Relaxed structures from a DFT study of CH3C(CH2)(CH3)N adsorbed on Mo/Si-terminated tetragonal MoSi2(110)

They can include metastable forms and reference structures, such as a clean host or a free molecule. Learned potentials proposed many of the starting structures, and made any amorphous part.

A slab (C4H8Mo28NSi56), relaxed in rev-vdW-DF2 with the first 42 atoms held:
97
Lattice="12.0174 0 0 -6.0044 10.4182 0 0 0 25" pbc="T T F"
Si 10.746 0.245 6
Mo 8.155 0.744 6
Si 5.564 1.243 6
Si 3.021 1.733 6
Mo 0.43 2.232 6
Si 9.857 2.732 6
Si 7.314 3.222 6
Mo 4.723 3.721 6
Si 2.132 4.22 6
Si -0.411 4.71 6
Mo -3.002 5.209 6
Si 6.424 5.708 6
Si 3.881 6.198 6
Mo 1.29 6.697 6
Si -1.301 7.197 6
Si -3.844 7.686 6
Mo 5.583 8.186 6
Si 2.992 8.685 6
Si 0.449 9.175 6
Mo -2.142 9.674 6
Si -4.733 10.173 6
Mo 0 0 8.274
Si 9.426 0.499 8.274
Si 6.884 0.989 8.274
Mo 4.293 1.488 8.274
Si 1.702 1.988 8.274
Si -0.841 2.477 8.274
Mo 8.585 2.977 8.274
Si 5.994 3.476 8.274
Si 3.451 3.966 8.274
Mo 0.86 4.465 8.274
Si -1.731 4.964 8.274
Si 7.744 5.454 8.274
Mo 5.153 5.953 8.274
Si 2.562 6.452 8.274
Si 0.019 6.942 8.274
Mo -2.572 7.441 8.274
Si 6.854 7.941 8.274
Si 4.312 8.431 8.274
Mo 1.721 8.93 8.274
Si -0.871 9.429 8.274
Si -3.413 9.919 8.274
Mo 8.158 0.748 10.529
Mo 0.43 2.234 10.521
Mo 4.722 3.717 10.518
Mo 9.014 5.201 10.503
Mo 1.286 6.698 10.518
Mo 5.587 8.185 10.525
Si 0.47 9.173 10.521
Si -4.755 10.18 10.522
Si 10.74 0.246 10.582
Si 5.579 1.253 10.58
Si 3.011 1.747 10.578
Si 9.857 2.735 10.576
Si 7.312 3.228 10.572
Si 2.137 4.224 10.57
Si -0.411 4.708 10.563
Si 6.425 5.707 10.559
Si 3.879 6.2 10.568
Si -1.303 7.184 10.578
Si -3.845 7.674 10.578
Si 2.997 8.683 10.578
Mo -2.138 9.689 10.56
Mo 8.586 3.003 12.721
Mo 0.865 4.467 12.713
Mo 5.152 5.941 12.708
Mo -2.574 7.43 12.736
Mo 1.709 8.93 12.715
Si -0.774 9.388 12.746
Si -3.52 9.91 12.744
Mo -5.995 10.416 12.718
Si 6.929 1.003 12.846
Mo 4.292 1.483 12.808
Si 1.663 2.009 12.838
Si -0.807 2.471 12.848
Si 5.946 3.485 12.83
Si 3.499 3.959 12.826
Si -1.744 4.983 12.795
Si 7.766 5.463 12.798
Si 2.531 6.459 12.829
Si 4.347 8.427 12.844
Si 9.381 0.51 12.871
Si 0.047 6.924 12.856
Si 6.824 7.923 12.864
N -2.118 9.808 13.919
C 4.289 1.463 15.09
C -2.008 10.385 15.326
H 1.845 0.247 15.535
H 5.257 1.766 15.516
H 3.507 2.108 15.515
H 0.09 9.833 15.541
C -0.875 9.666 16.049
C -3.331 10.145 16.044
H -1.059 8.579 16.087
H -3.57 9.069 16.081
H 2.733 0.111 17.074
H -0.787 10.045 17.077

A slab (C4H8Mo28NSi56), relaxed in rev-vdW-DF2 with the first 42 atoms held:
97
Lattice="12.0174 0 0 -6.0044 10.4182 0 0 0 25" pbc="T T F"
Si 10.746 0.245 6
Mo 8.155 0.744 6
Si 5.564 1.243 6
Si 3.021 1.733 6
Mo 0.43 2.232 6
Si 9.857 2.732 6
Si 7.314 3.222 6
Mo 4.723 3.721 6
Si 2.132 4.22 6
Si -0.411 4.71 6
Mo -3.002 5.209 6
Si 6.424 5.708 6
Si 3.881 6.198 6
Mo 1.29 6.697 6
Si -1.301 7.197 6
Si -3.844 7.686 6
Mo 5.583 8.186 6
Si 2.992 8.685 6
Si 0.449 9.175 6
Mo -2.142 9.674 6
Si -4.733 10.173 6
Mo 0 0 8.274
Si 9.426 0.499 8.274
Si 6.884 0.989 8.274
Mo 4.293 1.488 8.274
Si 1.702 1.988 8.274
Si -0.841 2.477 8.274
Mo 8.585 2.977 8.274
Si 5.994 3.476 8.274
Si 3.451 3.966 8.274
Mo 0.86 4.465 8.274
Si -1.731 4.964 8.274
Si 7.744 5.454 8.274
Mo 5.153 5.953 8.274
Si 2.562 6.452 8.274
Si 0.019 6.942 8.274
Mo -2.572 7.441 8.274
Si 6.854 7.941 8.274
Si 4.312 8.431 8.274
Mo 1.721 8.93 8.274
Si -0.871 9.429 8.274
Si -3.413 9.919 8.274
Mo 8.155 0.733 10.51
Mo 0.433 2.244 10.51
Mo 4.728 3.723 10.522
Mo -3.006 5.226 10.543
Mo 1.291 6.698 10.515
Mo 5.589 8.18 10.536
Mo -2.145 9.666 10.532
Si 10.742 0.253 10.561
Si 5.564 1.237 10.563
Si 3.024 1.743 10.561
Si 9.863 2.722 10.557
Si 7.313 3.2 10.558
Si 2.133 4.222 10.563
Si -0.413 4.717 10.575
Si 6.42 5.705 10.572
Si 3.883 6.198 10.578
Si -1.296 7.2 10.582
Si -3.847 7.691 10.565
Si 2.998 8.681 10.579
Si 0.448 9.174 10.566
Si -4.73 10.197 10.56
Mo 11.998 0.03 12.711
Mo 4.29 1.487 12.706
Mo 8.607 2.943 12.705
Mo 0.873 4.485 12.715
Si 6.862 8.16 12.745
Mo 1.714 8.917 12.716
Si 9.399 0.455 12.827
Si 6.905 0.981 12.815
Si 1.678 1.997 12.824
Si -0.814 2.52 12.828
Si 3.475 3.993 12.817
Si 7.716 5.218 12.755
Mo 5.177 5.925 12.75
Si 2.556 6.45 12.813
Si 0.026 6.97 12.821
Mo -2.595 7.456 12.807
Si -0.897 9.404 12.838
Si -3.377 9.976 12.848
Si 5.959 3.432 12.853
Si -1.738 4.938 12.854
Si 4.322 8.433 12.888
N 7.324 6.7 13.734
C -2.739 7.319 15.073
C 7.818 6.87 15.215
H -4.964 8.908 15.44
H 8.3 4.758 15.473
H -2.041 6.593 15.511
H -2.564 8.296 15.545
H 5.874 7.633 15.844
H 6.611 5.182 15.88
C 7.657 5.531 15.923
C 6.94 7.911 15.897
H 7.946 5.642 16.979
H 7.234 7.989 16.954

A slab (C4H8Mo28NSi56), relaxed in rev-vdW-DF2 with the first 42 atoms held:
97
Lattice="12.0174 0 0 -6.0044 10.4182 0 0 0 25" pbc="T T F"
Si 10.746 0.245 6
Mo 8.155 0.744 6
Si 5.564 1.243 6
Si 3.021 1.733 6
Mo 0.43 2.232 6
Si 9.857 2.732 6
Si 7.314 3.222 6
Mo 4.723 3.721 6
Si 2.132 4.22 6
Si -0.411 4.71 6
Mo -3.002 5.209 6
Si 6.424 5.708 6
Si 3.881 6.198 6
Mo 1.29 6.697 6
Si -1.301 7.197 6
Si -3.844 7.686 6
Mo 5.583 8.186 6
Si 2.992 8.685 6
Si 0.449 9.175 6
Mo -2.142 9.674 6
Si -4.733 10.173 6
Mo 0 0 8.274
Si 9.426 0.499 8.274
Si 6.884 0.989 8.274
Mo 4.293 1.488 8.274
Si 1.702 1.988 8.274
Si -0.841 2.477 8.274
Mo 8.585 2.977 8.274
Si 5.994 3.476 8.274
Si 3.451 3.966 8.274
Mo 0.86 4.465 8.274
Si -1.731 4.964 8.274
Si 7.744 5.454 8.274
Mo 5.153 5.953 8.274
Si 2.562 6.452 8.274
Si 0.019 6.942 8.274
Mo -2.572 7.441 8.274
Si 6.854 7.941 8.274
Si 4.312 8.431 8.274
Mo 1.721 8.93 8.274
Si -0.871 9.429 8.274
Si -3.413 9.919 8.274
Mo 8.159 0.745 10.517
Mo 0.43 2.248 10.502
Mo 4.718 3.696 10.491
Mo 9.009 5.213 10.522
Mo 1.295 6.697 10.526
Si -3.838 7.682 10.543
Si 2.987 8.682 10.54
Mo -2.141 9.677 10.523
Si 10.755 0.27 10.592
Si 5.57 1.235 10.567
Si 3.022 1.733 10.554
Si 9.855 2.74 10.558
Si 7.308 3.216 10.557
Si 2.136 4.221 10.555
Si -0.418 4.722 10.565
Si 6.414 5.683 10.586
Si 3.883 6.174 10.588
Si -1.298 7.201 10.582
Mo 5.586 8.195 10.584
Si 0.451 9.175 10.58
Si -4.731 10.198 10.591
Mo 4.295 1.495 12.709
Mo 8.576 2.975 12.706
Mo 0.857 4.467 12.701
Mo -2.593 7.454 12.723
Mo 1.75 8.931 12.718
Mo 0.023 0.103 12.837
Si 9.395 0.527 12.824
Si 6.915 0.976 12.834
Si 1.703 2.029 12.78
Si -0.832 2.518 12.788
Si 5.979 3.466 12.781
Si 3.465 3.96 12.79
Si -1.767 4.976 12.837
Si 7.77 5.451 12.84
Mo 5.141 5.881 12.776
Si 2.535 6.452 12.847
Si 0.054 6.955 12.848
Si 6.889 7.972 12.805
Si 4.291 8.479 12.802
Si -0.895 9.433 12.85
Si -3.377 9.937 12.825
N 5.485 7.701 13.978
C 5.887 9.883 15.04
C 5.615 8.375 15.324
H 11.098 0.083 15.495
H -4.286 7.887 15.547
H -5.188 10.194 15.522
H 3.461 8.64 15.564
C 6.776 7.721 16.076
C 4.307 8.164 16.091
H 6.624 6.634 16.173
H 4.081 7.091 16.201
H 6.868 8.158 17.081
H 4.379 8.617 17.09
